Relaxed structures from a DFT study of Ti on Ga's site at the threading edge (a-type) dislocation in GaN (P63mc)

They can include metastable forms and reference structures, such as a clean host or a free molecule. Learned potentials proposed many of the starting structures, and made any amorphous part.

The defect in the dipole's cell (Ga339N340Ti, charge +1), relaxed in r2SCAN:
680
Lattice="27.1054 0 -0.0001 1.511 27.6512 -0.0001 0 0 10.3674" pbc="T T T"
Ga 17.973 9.8 0.004
Ga 21.074 9.768 0.002
Ga 24.166 9.848 -0.001
Ga 14.907 9.935 0.002
Ga 11.893 10.127 0
Ga 19.518 12.536 0.009
Ga 22.58 12.561 0.003
Ga 16.487 12.675 0.008
Ga 13.494 12.887 0.003
Ga 10.522 13.121 -0.001
Ga 21.038 15.258 0.009
Ga 18.026 15.388 0.02
Ga 24.035 15.449 0.001
Ga 15.06 15.647 0.01
Ga 12.068 15.859 0.005
Ga 9.04 16.014 0.001
Ga 16.674 18.393 0.014
Ga 13.665 18.604 0.012
Ga 10.606 18.748 0.005
Ga 7.502 18.818 0
Ti 18.555 21.133 0.005
Ga 15.422 21.318 0.026
Ga 26.609 21.364 0.003
Ga 12.28 21.461 0.007
Ga 9.099 21.55 0.001
Ga 21.06 23.691 0.007
Ga 17.491 23.936 0.01
Ga 24.58 23.937 -0.001
Ga 14.113 24.103 0.006
Ga 10.794 24.242 0.001
Ga 15.93 26.676 0.002
Ga 12.544 26.853 0.001
Ga 19.583 18.026 0.069
N 2.093 7.363 1.948
N 5.212 7.799 1.947
N 6.78 7.81 1.948
N 17.976 9.812 1.948
N 21.077 9.777 1.945
N 24.17 9.857 1.942
N 14.905 9.951 1.949
N 11.877 10.144 1.945
N 27.21 10.055 1.939
N 3.034 10.379 1.919
N 8.943 10.42 1.922
N 5.988 10.653 1.896
N 19.524 12.557 1.943
N 22.572 12.579 1.936
N 16.5 12.7 1.949
N 25.581 12.775 1.936
N 13.507 12.913 1.948
N 1.434 13.07 1.932
N 10.532 13.136 1.938
N 4.437 13.296 1.925
N 7.526 13.316 1.927
N 21.035 15.288 1.927
N 24.022 15.47 1.931
N 26.973 15.786 1.934
N 12.084 15.88 1.947
N 2.886 15.994 1.934
N 9.056 16.033 1.94
N 5.969 16.072 1.937
N 22.481 18.126 1.911
N 25.368 18.502 1.924
N 1.29 18.701 1.937
N 4.385 18.806 1.941
N 7.508 18.825 1.945
N 10.616 18.761 1.949
N 18.544 21.136 1.941
N 23.492 21.176 1.918
N 2.695 21.494 1.949
N 19.522 1.528 1.961
N 16.194 1.585 1.963
N 22.859 1.574 1.961
N 12.819 1.747 1.963
N 26.253 1.731 1.96
N 2.563 1.917 1.963
N 9.422 1.93 1.965
N 5.996 2.095 1.971
N 17.883 4.275 1.958
N 21.165 4.262 1.956
N 24.473 4.335 1.957
N 14.588 4.369 1.959
N 0.732 4.498 1.959
N 11.244 4.536 1.962
N 4.17 4.712 1.968
N 7.819 4.73 1.97
N 19.524 7.007 1.952
N 22.733 7.029 1.951
N 16.323 7.071 1.954
N 25.955 7.145 1.95
N 13.121 7.211 1.955
N 9.893 7.414 1.951
N 18.04 15.423 1.953
N 15.078 15.68 1.954
N 19.565 18.087 1.962
N 16.682 18.431 1.957
N 13.674 18.623 1.954
N 15.458 21.305 1.978
N 26.609 21.355 1.953
N 9.107 21.545 1.954
N 12.295 21.456 1.959
N 5.903 21.559 1.951
N 21.029 23.632 1.978
N 17.506 23.881 1.974
N 24.574 23.906 1.962
N 14.125 24.07 1.965
N 27.971 24.094 1.956
N 4.206 24.234 1.957
N 10.802 24.22 1.962
N 7.508 24.278 1.959
N 19.35 26.455 1.969
N 22.718 26.457 1.966
N 15.939 26.636 1.966
N 26.148 26.642 1.961
N 2.45 26.824 1.96
N 12.551 26.821 1.964
N 5.835 26.977 1.963
N 9.179 26.976 1.965
Ga 19.912 19.924 2.472
Ga 22.151 19.963 2.452
Ga 17.852 0.675 2.589
Ga 21.196 0.674 2.587
Ga 14.471 0.831 2.592
Ga 24.591 0.83 2.589
Ga 0.893 1.01 2.59
Ga 11.082 1.012 2.593
Ga 4.311 1.18 2.588
Ga 7.679 1.181 2.589
Ga 16.218 3.438 2.59
Ga 19.522 3.379 2.589
Ga 22.832 3.423 2.588
Ga 12.881 3.591 2.59
Ga 26.188 3.569 2.588
Ga 2.485 3.758 2.593
Ga 9.498 3.774 2.594
Ga 5.996 3.974 2.594
Ga 17.909 6.12 2.591
Ga 21.136 6.105 2.59
Ga 14.685 6.215 2.591
Ga 24.375 6.176 2.588
Ga 0.53 6.335 2.587
Ga 11.448 6.378 2.589
Ga 3.82 6.536 2.588
Ga 8.174 6.557 2.591
Ga 19.519 8.844 2.595
Ga 16.4 8.911 2.596
Ga 22.651 8.865 2.593
Ga 25.759 8.979 2.592
Ga 13.321 9.054 2.596
Ga 1.702 9.188 2.592
Ga 10.289 9.246 2.595
Ga 4.611 9.556 2.585
Ga 7.377 9.572 2.586
Ga 17.977 11.641 2.599
Ga 21.058 11.602 2.595
Ga 24.134 11.686 2.591
Ga 14.94 11.791 2.598
Ga 27.154 11.895 2.588
Ga 11.941 11.994 2.594
Ga 3.007 12.199 2.587
Ga 8.97 12.24 2.59
Ga 5.987 12.408 2.588
Ga 19.51 14.368 2.6
Ga 22.578 14.391 2.59
Ga 16.489 14.526 2.604
Ga 25.588 14.604 2.586
Ga 13.514 14.758 2.597
Ga 1.44 14.9 2.585
Ga 10.523 14.966 2.593
Ga 4.446 15.099 2.589
Ga 7.504 15.119 2.591
Ga 21.044 17.076 2.587
Ga 18.04 17.232 2.62
Ga 24.024 17.291 2.569
Ga 15.11 17.521 2.603
Ga 26.944 17.622 2.581
Ga 12.101 17.715 2.597
Ga 2.866 17.815 2.588
Ga 5.952 17.891 2.59
Ga 9.045 17.855 2.593
Ga 16.929 20.242 2.627
Ga 25.111 20.317 2.577
Ga 1.141 20.524 2.586
Ga 13.822 20.453 2.604
Ga 4.317 20.633 2.587
Ga 10.674 20.59 2.594
Ga 7.501 20.653 2.59
Ga 19.161 22.928 2.595
Ga 22.929 22.934 2.576
Ga 15.742 23.13 2.596
Ga 26.339 23.17 2.581
Ga 2.575 23.322 2.584
Ga 12.418 23.288 2.593
Ga 5.868 23.392 2.587
Ga 9.138 23.379 2.59
Ga 21.036 25.549 2.584
Ga 17.596 25.726 2.594
Ga 24.483 25.738 2.588
Ga 14.198 25.907 2.594
Ga 27.896 25.924 2.588
Ga 4.174 26.073 2.588
Ga 7.506 26.121 2.589
Ga 10.831 26.062 2.591
N 19.52 3.393 4.55
N 22.83 3.442 4.549
N 26.179 3.588 4.549
N 17.912 6.124 4.544
N 21.128 6.111 4.543
N 14.71 6.215 4.543
N 24.349 6.181 4.541
N 0.448 6.326 4.536
N 11.534 6.365 4.54
N 3.562 6.494 4.517
N 8.438 6.513 4.519
N 19.516 8.84 4.539
N 16.402 8.903 4.539
N 22.644 8.861 4.536
N 13.34 9.04 4.538
N 25.742 8.969 4.532
N 1.663 9.169 4.527
N 10.332 9.223 4.532
N 4.539 9.541 4.497
N 7.453 9.557 4.498
N 17.967 11.628 4.538
N 21.056 11.592 4.534
N 24.141 11.672 4.529
N 14.937 11.78 4.54
N 27.159 11.882 4.528
N 11.941 11.977 4.537
N 3.003 12.195 4.518
N 8.978 12.235 4.522
N 5.988 12.373 4.508
N 19.499 14.345 4.532
N 22.587 14.367 4.522
N 16.492 14.525 4.543
N 25.593 14.596 4.524
N 13.514 14.745 4.542
N 1.444 14.892 4.525
N 10.521 14.958 4.534
N 4.453 15.084 4.523
N 7.499 15.104 4.526
N 21.032 17.006 4.505
N 23.999 17.288 4.504
N 26.923 17.616 4.528
N 12.116 17.708 4.544
N 2.859 17.808 4.531
N 9.047 17.848 4.538
N 5.949 17.886 4.533
N 20.252 19.858 4.545
N 21.817 19.871 4.527
N 24.946 20.31 4.536
N 28.191 20.524 4.542
N 4.3 20.637 4.542
N 10.696 20.591 4.549
N 7.502 20.657 4.544
N 22.866 22.962 4.547
N 26.308 23.181 4.548
N 2.563 23.337 4.547
N 5.865 23.406 4.548
N 17.848 0.693 4.556
N 21.198 0.696 4.555
N 14.473 0.849 4.555
N 24.588 0.855 4.552
N 0.89 1.037 4.553
N 11.085 1.032 4.556
N 4.315 1.212 4.559
N 7.676 1.21 4.56
N 16.219 3.451 4.551
N 12.89 3.603 4.551
N 2.472 3.772 4.556
N 9.513 3.784 4.559
N 5.997 4.032 4.57
N 18.086 17.247 4.553
N 15.145 17.518 4.55
N 17.131 20.253 4.58
N 13.893 20.451 4.56
N 19.208 22.927 4.568
N 15.776 23.135 4.562
N 12.434 23.297 4.557
N 9.143 23.39 4.551
N 21.035 25.574 4.562
N 17.605 25.735 4.562
N 24.473 25.758 4.555
N 14.205 25.923 4.558
N 27.89 25.948 4.551
N 4.175 26.099 4.553
N 7.507 26.14 4.553
N 10.832 26.083 4.557
Ga 4.884 7.717 5.082
Ga 7.11 7.732 5.084
Ga 22.421 18.109 5.133
Ga 23.215 21.138 5.145
Ga 16.19 1.613 5.181
Ga 19.523 1.553 5.179
Ga 22.863 1.605 5.179
Ga 12.819 1.772 5.182
Ga 26.252 1.759 5.179
Ga 2.559 1.942 5.18
Ga 9.425 1.953 5.181
Ga 5.996 2.129 5.178
Ga 17.883 4.29 5.179
Ga 21.164 4.279 5.179
Ga 14.593 4.385 5.178
Ga 24.467 4.354 5.176
Ga 0.713 4.513 5.174
Ga 11.263 4.547 5.175
Ga 4.123 4.74 5.181
Ga 7.866 4.757 5.182
Ga 19.523 7.01 5.181
Ga 22.72 7.033 5.179
Ga 16.334 7.072 5.181
Ga 25.912 7.146 5.176
Ga 13.166 7.208 5.178
Ga 1.947 7.354 5.175
Ga 10.042 7.402 5.178
Ga 17.973 9.801 5.187
Ga 21.074 9.767 5.185
Ga 24.167 9.847 5.182
Ga 14.909 9.94 5.186
Ga 27.196 10.044 5.18
Ga 11.894 10.129 5.184
Ga 3.013 10.377 5.174
Ga 8.968 10.416 5.177
Ga 5.989 10.576 5.163
Ga 19.518 12.534 5.19
Ga 22.582 12.558 5.185
Ga 16.494 12.686 5.19
Ga 25.591 12.762 5.179
Ga 13.498 12.893 5.187
Ga 1.444 13.059 5.177
Ga 10.524 13.123 5.184
Ga 4.451 13.267 5.178
Ga 7.513 13.287 5.18
Ga 21.04 15.245 5.189
Ga 18.053 15.411 5.194
Ga 24.023 15.461 5.171
Ga 15.074 15.659 5.193
Ga 26.983 15.77 5.177
Ga 12.075 15.862 5.189
Ga 2.896 15.976 5.18
Ga 9.043 16.015 5.185
Ga 5.968 16.057 5.181
Ga 19.657 18.104 5.18
Ga 16.725 18.411 5.206
Ga 25.333 18.483 5.177
Ga 13.692 18.604 5.195
Ga 1.276 18.687 5.18
Ga 10.617 18.748 5.189
Ga 4.379 18.799 5.182
Ga 7.504 18.818 5.184
Ga 18.873 21.102 5.194
Ga 15.555 21.298 5.18
Ga 26.518 21.345 5.161
Ga 2.666 21.497 5.177
Ga 9.111 21.548 5.184
Ga 12.324 21.455 5.188
Ga 5.895 21.564 5.181
Ga 21.046 23.702 5.181
Ga 17.521 23.896 5.187
Ga 24.559 23.92 5.18
Ga 14.132 24.086 5.188
Ga 27.962 24.112 5.179
Ga 10.801 24.236 5.184
Ga 4.204 24.253 5.18
Ga 7.506 24.293 5.182
Ga 19.349 26.493 5.181
Ga 22.726 26.497 5.179
Ga 15.937 26.665 5.185
Ga 26.148 26.672 5.181
Ga 12.548 26.847 5.184
Ga 2.45 26.852 5.18
Ga 5.838 27.003 5.18
Ga 9.174 27.001 5.181
N 19.523 1.527 7.145
N 16.194 1.584 7.147
N 22.859 1.573 7.145
N 12.82 1.745 7.147
N 26.253 1.729 7.144
N 2.563 1.917 7.147
N 9.423 1.93 7.149
N 17.883 4.275 7.141
N 21.165 4.261 7.14
N 24.473 4.335 7.14
N 14.588 4.369 7.143
N 0.732 4.497 7.143
N 11.244 4.536 7.146
N 19.524 7.006 7.136
N 22.733 7.028 7.135
N 16.323 7.071 7.138
N 25.955 7.144 7.134
N 13.122 7.212 7.138
N 2.093 7.363 7.131
N 9.893 7.414 7.135
N 5.212 7.8 7.13
N 6.78 7.81 7.132
N 17.976 9.812 7.132
N 21.077 9.775 7.129
N 24.17 9.856 7.125
N 14.907 9.954 7.133
N 11.878 10.145 7.129
N 27.21 10.055 7.122
N 3.034 10.38 7.103
N 8.943 10.42 7.106
N 5.988 10.653 7.08
N 19.524 12.552 7.126
N 22.573 12.574 7.119
N 16.505 12.705 7.131
N 25.58 12.774 7.118
N 13.509 12.916 7.132
N 1.433 13.072 7.116
N 10.533 13.137 7.122
N 4.436 13.297 7.109
N 7.526 13.317 7.111
N 21.034 15.272 7.113
N 18.056 15.429 7.127
N 24.017 15.465 7.105
N 15.086 15.685 7.137
N 26.968 15.789 7.118
N 12.088 15.882 7.131
N 2.884 15.995 7.118
N 9.057 16.034 7.124
N 5.969 16.072 7.12
N 19.617 18.115 7.121
N 22.456 18.082 7.052
N 16.709 18.433 7.148
N 25.347 18.505 7.119
N 13.687 18.624 7.138
N 1.283 18.702 7.121
N 4.383 18.806 7.125
N 7.509 18.825 7.128
N 10.621 18.761 7.132
N 23.406 21.171 7.074
N 15.486 21.313 7.129
N 26.6 21.363 7.109
N 2.692 21.495 7.127
N 9.11 21.545 7.136
N 12.306 21.456 7.138
N 5.903 21.559 7.132
N 24.564 23.892 7.145
N 14.13 24.067 7.149
N 27.97 24.093 7.138
N 4.206 24.234 7.14
N 10.804 24.219 7.145
N 7.508 24.278 7.142
N 22.719 26.457 7.15
N 15.942 26.632 7.149
N 26.146 26.637 7.144
N 2.45 26.823 7.143
N 12.552 26.82 7.147
N 5.835 26.977 7.146
N 9.18 26.976 7.148
N 5.997 2.094 7.154
N 4.17 4.712 7.152
N 7.819 4.73 7.154
N 18.714 21.124 7.151
N 21.039 23.633 7.163
N 17.518 23.868 7.155
N 19.353 26.453 7.153
Ga 17.852 0.674 7.773
Ga 21.197 0.674 7.771
Ga 14.472 0.829 7.774
Ga 24.59 0.828 7.772
Ga 0.894 1.01 7.773
Ga 11.082 1.011 7.776
Ga 4.311 1.18 7.772
Ga 7.68 1.181 7.772
Ga 16.218 3.437 7.773
Ga 19.522 3.379 7.773
Ga 22.833 3.423 7.772
Ga 12.881 3.59 7.774
Ga 26.188 3.568 7.772
Ga 2.486 3.758 7.777
Ga 9.498 3.774 7.778
Ga 5.996 3.974 7.778
Ga 17.908 6.119 7.775
Ga 21.136 6.104 7.774
Ga 14.685 6.215 7.774
Ga 24.375 6.176 7.772
Ga 0.531 6.334 7.771
Ga 11.448 6.378 7.773
Ga 3.82 6.536 7.772
Ga 8.174 6.557 7.774
Ga 19.519 8.842 7.778
Ga 16.4 8.911 7.78
Ga 22.651 8.864 7.777
Ga 25.759 8.979 7.776
Ga 13.322 9.055 7.779
Ga 1.702 9.188 7.775
Ga 10.29 9.246 7.778
Ga 4.611 9.556 7.769
Ga 7.377 9.572 7.769
Ga 17.976 11.638 7.783
Ga 21.058 11.598 7.78
Ga 24.135 11.683 7.776
Ga 14.942 11.794 7.781
Ga 27.154 11.894 7.771
Ga 11.943 11.995 7.777
Ga 3.007 12.2 7.771
Ga 8.971 12.241 7.774
Ga 5.987 12.408 7.771
Ga 19.508 14.355 7.789
Ga 22.581 14.378 7.778
Ga 16.495 14.531 7.785
Ga 25.588 14.6 7.77
Ga 13.518 14.76 7.781
Ga 1.438 14.901 7.77
Ga 10.525 14.968 7.777
Ga 4.445 15.1 7.773
Ga 7.505 15.12 7.775
Ga 21.044 17.036 7.788
Ga 18.053 17.223 7.8
Ga 24.032 17.259 7.774
Ga 15.118 17.523 7.79
Ga 26.942 17.622 7.771
Ga 12.106 17.717 7.78
Ga 2.864 17.816 7.772
Ga 5.952 17.892 7.773
Ga 9.047 17.856 7.776
Ga 22.459 19.77 7.831
Ga 16.923 20.257 7.774
Ga 25.149 20.333 7.772
Ga 1.143 20.527 7.764
Ga 13.832 20.456 7.776
Ga 4.317 20.633 7.768
Ga 10.678 20.591 7.774
Ga 7.502 20.654 7.772
Ga 19.182 22.946 7.779
Ga 22.917 22.942 7.781
Ga 15.748 23.134 7.778
Ga 26.341 23.175 7.768
Ga 2.576 23.322 7.768
Ga 12.42 23.288 7.775
Ga 5.869 23.392 7.77
Ga 9.139 23.379 7.773
Ga 21.04 25.551 7.772
Ga 17.599 25.72 7.769
Ga 24.482 25.734 7.769
Ga 14.198 25.906 7.775
Ga 27.897 25.924 7.77
Ga 4.174 26.073 7.771
Ga 7.506 26.121 7.772
Ga 10.832 26.062 7.774
Ga 19.712 19.777 7.972
N 22.315 19.827 9.616
N 17.849 0.692 9.74
N 21.198 0.696 9.739
N 14.471 0.856 9.738
N 24.59 0.86 9.735
N 0.892 1.041 9.737
N 11.083 1.037 9.739
N 4.316 1.214 9.742
N 7.675 1.213 9.743
N 19.52 3.393 9.734
N 22.829 3.442 9.732
N 16.219 3.451 9.734
N 12.889 3.605 9.735
N 26.179 3.59 9.732
N 2.472 3.773 9.74
N 9.512 3.786 9.742
N 17.913 6.124 9.728
N 21.128 6.111 9.727
N 14.711 6.214 9.727
N 24.349 6.182 9.724
N 0.448 6.326 9.72
N 11.533 6.365 9.723
N 3.562 6.494 9.7
N 8.437 6.513 9.703
N 19.516 8.84 9.723
N 16.403 8.902 9.723
N 22.643 8.861 9.72
N 13.339 9.037 9.721
N 25.741 8.969 9.716
N 1.663 9.167 9.71
N 10.331 9.222 9.715
N 4.539 9.54 9.68
N 7.452 9.557 9.682
N 17.967 11.628 9.722
N 21.055 11.593 9.718
N 24.139 11.673 9.713
N 14.931 11.773 9.722
N 27.161 11.877 9.711
N 11.937 11.973 9.72
N 3.004 12.193 9.701
N 8.976 12.234 9.706
N 5.988 12.372 9.691
N 19.496 14.35 9.719
N 22.585 14.373 9.707
N 16.474 14.506 9.723
N 25.601 14.584 9.706
N 13.503 14.737 9.724
N 1.448 14.888 9.708
N 10.515 14.955 9.717
N 4.454 15.082 9.706
N 7.497 15.102 9.709
N 21.023 17.041 9.698
N 18.026 17.203 9.721
N 24.021 17.255 9.695
N 15.103 17.499 9.731
N 26.942 17.609 9.71
N 12.097 17.704 9.726
N 2.867 17.805 9.714
N 9.04 17.846 9.72
N 5.95 17.884 9.716
N 16.877 20.252 9.731
N 25.124 20.337 9.716
N 1.141 20.528 9.719
N 13.816 20.453 9.734
N 4.316 20.636 9.723
N 10.671 20.59 9.729
N 7.499 20.656 9.726
N 19.182 22.942 9.747
N 22.906 22.967 9.745
N 26.334 23.194 9.734
N 2.573 23.342 9.731
N 12.422 23.303 9.74
N 5.868 23.408 9.732
N 9.139 23.393 9.734
N 21.04 25.568 9.748
N 17.597 25.752 9.739
N 24.482 25.768 9.735
N 14.199 25.933 9.74
N 27.896 25.957 9.734
N 4.177 26.103 9.736
N 7.506 26.143 9.737
N 10.829 26.087 9.739
N 5.997 4.034 9.754
N 19.601 19.811 9.812
N 15.751 23.144 9.75
Ga 4.884 7.717 10.265
Ga 7.11 7.732 10.267
Ga 5.989 10.576 10.347
Ga 23.406 21.155 10.341
Ga 16.191 1.613 10.365
Ga 19.524 1.553 10.363
Ga 22.864 1.605 10.363
Ga 12.817 1.775 10.365
Ga 26.253 1.762 10.363
Ga 2.56 1.945 10.364
Ga 9.424 1.955 10.365
Ga 5.996 2.131 10.361
Ga 17.883 4.291 10.363
Ga 21.164 4.279 10.362
Ga 14.593 4.385 10.362
Ga 24.467 4.355 10.36
Ga 0.713 4.513 10.357
Ga 11.262 4.548 10.359
Ga 4.123 4.741 10.364
Ga 7.866 4.758 10.366
Ga 19.523 7.01 10.365
Ga 22.72 7.033 10.363
Ga 16.334 7.071 10.365
Ga 25.911 7.146 10.359
Ga 13.166 7.207 10.362
Ga 1.947 7.354 10.359
Ga 10.042 7.401 10.361
Ga 27.197 10.042 10.364
Ga 3.013 10.376 10.358
Ga 8.967 10.415 10.36
Ga 25.594 12.756 10.364
Ga 1.445 13.057 10.361
Ga 4.452 13.266 10.361
Ga 7.512 13.286 10.363
Ga 26.986 15.767 10.36
Ga 2.898 15.974 10.363
Ga 5.968 16.056 10.365
Ga 22.447 18.111 10.366
Ga 25.352 18.486 10.35
Ga 1.288 18.689 10.363
Ga 4.384 18.799 10.365
Ga 2.696 21.502 10.364
Ga 5.9 21.566 10.365
Ga 27.975 24.125 10.364
Ga 4.209 24.258 10.364
Ga 7.505 24.297 10.366
Ga 19.351 26.492 10.365
Ga 22.731 26.496 10.363
Ga 26.153 26.679 10.365
Ga 2.454 26.858 10.365
Ga 5.838 27.006 10.364
Ga 9.172 27.004 10.365
